Relaxed structures from a DFT study of one Bi atom on free-standing monolayer 1T-SnS2 with two S vacancies, one in each face and as close as they can be

They can include metastable forms and reference structures, such as a clean host or a free molecule. Learned potentials proposed many of the starting structures, and made any amorphous part.

A slab (BiS30Sn16, net moment 1 μB), relaxed in r2SCAN+rVV10:
47
Lattice="14.6204 0 0 -7.3102 12.6617 0 0 0 17" pbc="T T F"
S 1.022 2.97 6.526
S -4.408 11.96 6.834
S 11.636 2.699 6.97
S 4.706 2.725 7.144
S -0.966 5.862 7.061
S 2.863 5.926 7.197
S 10.009 5.862 7.194
S -2.772 8.929 7.19
S 8.203 2.612 7.257
S 6.403 5.894 7.302
S 0.939 8.993 7.257
S -0.86 12.164 7.261
S 4.596 9.081 7.447
S 8.142 9.086 7.407
S 2.777 12.058 7.364
Sn 2.618 1.538 7.6
Sn 13.633 1.451 7.956
Sn 0.904 4.773 8.412
Sn 11.88 4.716 8.52
Sn -0.931 7.908 8.636
Sn -2.752 11.05 8.611
Sn 6.424 1.592 8.742
Sn 10.056 1.555 8.689
Sn 4.606 4.8 8.713
Sn 8.244 4.754 8.716
Sn 10.045 7.904 8.722
Sn 2.709 7.905 8.776
Sn 0.869 11.072 8.764
Sn 6.397 7.942 8.872
Sn -6.405 11.13 8.971
Sn 4.394 10.983 9.168
S -0.791 3.385 9.705
S 11.963 0.596 10.099
S 10.147 3.667 10.107
S -2.705 6.753 10.082
S 0.825 6.784 10.079
S -0.961 9.977 10.145
S 8.228 0.54 10.215
S 6.368 3.689 10.189
S 2.691 3.973 10.236
S 8.26 6.847 10.241
S -4.473 9.987 10.218
S 4.687 0.427 10.314
S 4.551 6.833 10.251
S 2.538 9.927 10.394
Bi 2.32 1.439 10.474
S 6.332 9.955 10.452

A slab (BiS30Sn16, net moment 1 μB), relaxed in r2SCAN+rVV10:
47
Lattice="14.6204 0 0 -7.3102 12.6617 0 0 0 17" pbc="T T F"
S 1.009 2.775 6.134
S 4.771 2.753 6.205
S 8.254 2.667 6.404
S 11.868 2.656 6.397
S -0.983 5.857 6.376
S 2.748 5.858 6.389
S 0.886 8.982 6.426
S -0.941 12.125 6.425
S -4.72 12.157 6.448
S 6.445 5.86 6.498
S 10.031 5.868 6.501
S 4.593 8.83 6.516
S -2.844 9.009 6.488
S 2.767 12.14 6.471
S 8.122 9.06 6.67
Sn 2.899 1.758 7.399
Sn -0.857 1.548 7.733
Sn 0.897 4.768 7.741
Sn 10.024 1.6 7.821
Sn 4.581 4.782 7.843
Sn 6.436 1.582 7.854
Sn 8.241 4.75 7.945
Sn -2.735 4.767 7.89
Sn -0.939 7.942 7.894
Sn 2.718 7.917 7.923
Sn -2.78 11.105 7.931
Sn 0.912 11.076 7.893
Sn 10.015 7.95 8.035
Sn 4.66 11.027 7.985
Sn 6.364 7.866 8.091
Sn 8.109 11.203 8.108
S 4.458 0.638 9.205
S 2.707 3.554 9.164
S -0.843 3.669 9.24
S 6.366 3.662 9.33
S 0.889 6.819 9.317
S 8.223 0.536 9.35
S 10.099 3.652 9.367
S 4.473 6.725 9.44
S -2.731 6.851 9.395
S 2.698 10.036 9.355
S -0.938 10.061 9.368
S 8.255 6.782 9.493
S -4.576 10.092 9.475
S 12.021 0.462 9.781
S 5.988 9.578 10.092
Bi 6.657 11.896 10.866

A slab (BiS30Sn16, net moment 1 μB), relaxed in r2SCAN+rVV10:
47
Lattice="14.6204 0 0 -7.3102 12.6617 0 0 0 17" pbc="T T F"
S -4.386 12.181 6.66
S 0.978 2.656 6.842
S 4.785 2.768 6.788
S -0.943 5.768 7
S 2.758 5.853 6.995
S 8.191 8.83 6.958
S -2.745 8.928 6.999
S 0.923 8.968 7.044
S -0.902 12.122 6.99
S 8.294 2.632 7.059
S 11.864 2.557 7.143
S 10.068 5.786 7.052
S 6.42 5.874 7.067
Bi 7.78 11.398 7.136
S 4.603 9.007 7.172
S 2.743 12.147 7.169
Sn 2.928 1.727 7.961
Sn 6.422 1.592 8.422
Sn 0.918 4.708 8.392
Sn -2.766 11.053 8.403
Sn 8.227 4.75 8.518
Sn 11.878 4.715 8.521
Sn 4.592 4.804 8.452
Sn -0.909 7.887 8.473
Sn 2.734 7.904 8.529
Sn 10.044 7.907 8.503
Sn 0.887 11.074 8.522
Sn 10.018 1.568 8.64
Sn 6.398 7.941 8.614
Sn 13.62 1.484 8.684
Sn 4.496 11.082 8.871
S 4.349 0.58 9.72
S 2.749 3.567 9.765
S 6.348 3.666 9.923
S -2.725 6.834 9.947
S 0.9 6.797 9.923
S -0.953 10.028 9.922
S 8.077 0.529 10.004
S -0.856 3.689 9.962
S 10.031 3.72 10.021
S 4.536 6.806 10.011
S 8.238 6.845 9.999
S -4.422 9.955 10.011
S 2.623 9.965 10.087
Sn -6.422 11.571 10.116
S 11.655 0.584 10.291
S 6.333 9.835 10.34

A slab (BiS30Sn16, net moment 1 μB), relaxed in r2SCAN+rVV10:
47
Lattice="14.6204 0 0 -7.3102 12.6617 0 0 0 17" pbc="T T F"
S 0.883 2.704 6.721
S -0.925 5.794 6.737
S 2.767 5.85 6.737
S 10.035 5.794 6.741
S -2.758 8.968 6.735
S -4.532 12.08 6.719
S -0.864 12.138 6.736
S 4.56 2.635 6.787
S 8.244 2.631 6.78
S 11.936 2.57 6.827
S 6.398 5.825 6.78
S 0.943 8.988 6.773
S 8.191 9.051 6.822
S 4.558 9.1 6.892
S 2.848 12.063 6.892
Sn 2.726 1.577 8.241
Sn 6.401 1.581 8.232
Sn 8.214 4.744 8.234
Sn -2.754 4.778 8.217
Sn 0.942 4.769 8.183
Sn 4.568 4.756 8.232
Sn -4.553 7.891 8.214
Sn -0.922 7.912 8.194
Sn -2.714 11.098 8.18
Sn 10.04 1.56 8.304
Sn 2.721 7.89 8.256
Sn 6.368 7.917 8.302
Sn 0.88 11.078 8.254
Sn -0.891 1.753 8.371
Sn -6.244 11.015 8.364
Sn 4.393 10.981 8.632
S 4.657 0.483 9.696
S 8.191 0.516 9.725
S 6.4 3.697 9.693
S 10.06 3.722 9.7
S -0.93 3.825 9.745
S 2.745 3.796 9.697
S 0.889 6.842 9.676
S 4.54 6.839 9.725
S -2.756 6.854 9.678
S 8.251 6.854 9.698
S -4.469 9.948 9.74
S -0.945 10.017 9.674
S 11.811 0.499 9.836
S 6.335 9.98 9.832
S 2.577 9.932 9.872
Bi 0.878 0.505 10.281

A slab (BiS30Sn16, net moment 1 μB), relaxed in r2SCAN+rVV10:
47
Lattice="14.6204 0 0 -7.3102 12.6617 0 0 0 17" pbc="T T F"
S 0.988 2.804 6.662
S -4.329 12.058 6.707
Sn 13.739 1.069 6.873
S 4.702 2.676 6.912
S 11.745 2.687 6.986
S -0.913 5.795 7
S 2.788 5.834 6.987
S -2.706 8.921 6.977
S 8.181 8.955 7.037
S -0.753 12.113 6.993
S 8.277 2.614 7.075
S 6.425 5.846 7.075
S 10.05 5.808 7.051
S 0.976 8.975 7.073
S 4.575 9.076 7.233
S 2.976 12.062 7.277
Sn 2.829 1.559 8.128
Sn -6.293 11.161 8.316
Sn 0.927 4.7 8.387
Sn -2.692 11.073 8.356
Sn 6.437 1.568 8.476
Sn -2.719 4.735 8.496
Sn 4.59 4.738 8.47
Sn 8.233 4.756 8.525
Sn 2.732 7.838 8.545
Sn -4.554 7.927 8.478
Sn -0.902 7.891 8.479
Sn 10.089 1.591 8.595
Sn 6.407 7.936 8.607
Sn 0.903 11.049 8.574
Sn 4.395 10.916 9.037
S 4.582 0.493 9.829
S 2.724 3.636 9.828
Bi -0.459 1.236 9.853
S 0.904 6.768 9.931
S -2.743 6.856 9.946
S -0.97 10.01 9.937
S -4.538 10.085 9.855
S 8.225 0.52 10.006
S 6.402 3.674 9.955
S 10.068 3.716 9.999
S -0.867 3.807 10.039
S 4.566 6.791 10.003
S 8.266 6.876 9.999
S 2.538 9.873 10.209
S 6.346 9.99 10.155
S 11.706 0.461 10.338

A slab (BiS30Sn16, net moment 1 μB), relaxed in r2SCAN+rVV10:
47
Lattice="14.6204 0 0 -7.3102 12.6617 0 0 0 17" pbc="T T F"
S 1.005 2.914 6.694
S -4.369 12.135 6.669
Bi 7.821 11.32 6.91
S 4.638 2.722 6.988
S 11.718 2.663 6.95
S -0.958 5.867 6.996
S 2.796 5.963 7.039
S 8.166 8.736 6.964
S 8.223 2.634 7.114
S 10.018 5.811 7.085
S 6.374 5.855 7.135
S -2.771 8.976 7.058
S 0.933 9.014 7.129
S -0.904 12.148 7.052
S 4.622 9.215 7.322
S 2.807 12.066 7.265
Sn -0.876 1.604 8.066
Sn 2.735 1.675 8.237
Sn 0.911 4.785 8.368
Sn 6.372 1.6 8.534
Sn 11.874 4.739 8.472
Sn 4.557 4.784 8.537
Sn -0.95 7.926 8.526
Sn 10.032 7.925 8.547
Sn -2.807 11.102 8.47
Sn 10.054 1.57 8.606
Sn 8.211 4.742 8.57
Sn 2.688 7.912 8.631
Sn 0.821 11.104 8.597
Sn 6.399 7.938 8.663
Sn 4.341 11.004 9.091
S -0.864 3.548 9.757
S 4.503 0.531 9.903
S 2.685 3.736 9.886
Sn -6.489 11.692 9.881
S 8.166 0.554 10.043
S 6.366 3.705 10.017
S 10.081 3.702 10.01
S -2.752 6.818 9.98
S 0.841 6.791 9.976
S -4.54 10.015 10.019
S -1.013 10.043 9.991
S 11.87 0.533 10.109
S 8.237 6.847 10.051
S 4.538 6.863 10.065
S 2.499 9.922 10.258
S 6.293 9.932 10.331

A slab (BiS30Sn16, net moment 1 μB), relaxed in r2SCAN+rVV10:
47
Lattice="14.6204 0 0 -7.3102 12.6617 0 0 0 17" pbc="T T F"
S 0.861 2.924 5.816
S 4.846 2.661 6.131
S -1.024 5.937 6.314
S 2.785 5.975 6.278
S 6.473 5.881 6.449
S 11.804 2.546 6.485
S 10.051 5.787 6.483
S 0.879 9.066 6.545
S 8.222 2.583 6.557
S 4.65 9.042 6.585
S 8.287 9.009 6.705
S -2.802 9.124 6.711
S 2.641 12.155 6.657
S -1.153 12.118 6.797
Sn 2.709 1.973 6.948
S -5.039 12.285 7.436
Sn 0.868 4.833 7.552
Sn 4.606 4.875 7.733
Sn 13.662 1.45 7.885
Sn 8.226 4.744 7.948
Sn 11.878 4.704 7.86
Sn 2.774 7.967 7.919
Sn 6.404 1.612 8.017
Sn -0.928 7.911 7.97
Sn 9.995 7.869 8.025
Sn 6.493 8.011 8.035
Sn 10.03 1.57 8.096
Sn 0.896 11.08 8.13
Sn 4.574 11.121 8.243
Sn -2.759 11.018 8.459
S 2.74 3.532 8.887
S -0.786 3.681 9.152
S 0.957 6.746 9.266
S 6.252 3.7 9.354
S 10.047 3.712 9.433
S -2.694 6.718 9.382
S 4.552 6.803 9.354
S 8.193 6.747 9.508
S 2.724 9.984 9.541
S 8.115 0.555 9.57
S -0.794 9.9 9.623
S 11.793 0.663 9.653
S 6.285 9.863 9.808
Bi 1.857 0.469 9.885
S -4.284 9.603 9.901
S 4.456 0.407 9.952
Sn 8.346 10.441 11.184

A slab (BiS30Sn16, net moment 1 μB), relaxed in r2SCAN+rVV10:
47
Lattice="14.6204 0 0 -7.3102 12.6617 0 0 0 17" pbc="T T F"
Bi 6.402 11.932 6.568
S 1.004 2.685 6.918
S 4.755 2.747 6.972
S 11.693 2.78 6.966
S -0.951 5.834 7.094
S 2.758 5.821 7.116
S -4.555 12.135 7.138
S 2.71 12.125 7.148
S 8.235 2.66 7.159
S 6.441 5.889 7.247
S 9.979 5.92 7.208
S 0.906 8.936 7.158
S -2.814 8.968 7.226
S -0.928 12.124 7.151
S 4.568 8.832 7.256
S 8.167 9.192 7.538
Sn 13.533 1.641 8.189
Sn 2.931 1.662 8.182
Sn 0.917 4.731 8.468
Sn 6.439 1.573 8.596
Sn 10.032 1.554 8.598
Sn 4.585 4.764 8.595
Sn 11.837 4.785 8.552
Sn -0.929 7.92 8.616
Sn -2.768 11.098 8.639
Sn 0.908 11.07 8.6
Sn 8.223 4.757 8.677
Sn 2.717 7.882 8.656
Sn 4.608 11.033 8.718
Sn 6.361 7.914 8.842
Sn 10.028 7.945 8.788
Sn 8.166 11.164 9.274
S -0.865 3.519 9.848
S 2.688 3.518 9.897
S 4.498 0.611 9.981
S 11.913 0.613 10.02
S 8.216 0.531 10.086
S 6.369 3.661 10.079
S 10.083 3.673 10.061
S -2.7 6.795 10.112
S 0.879 6.778 10.05
S -0.906 10.028 10.078
S 2.714 10.023 10.089
S 4.475 6.738 10.169
S 8.228 6.811 10.229
S -4.392 9.974 10.318
S 6.183 9.849 10.432
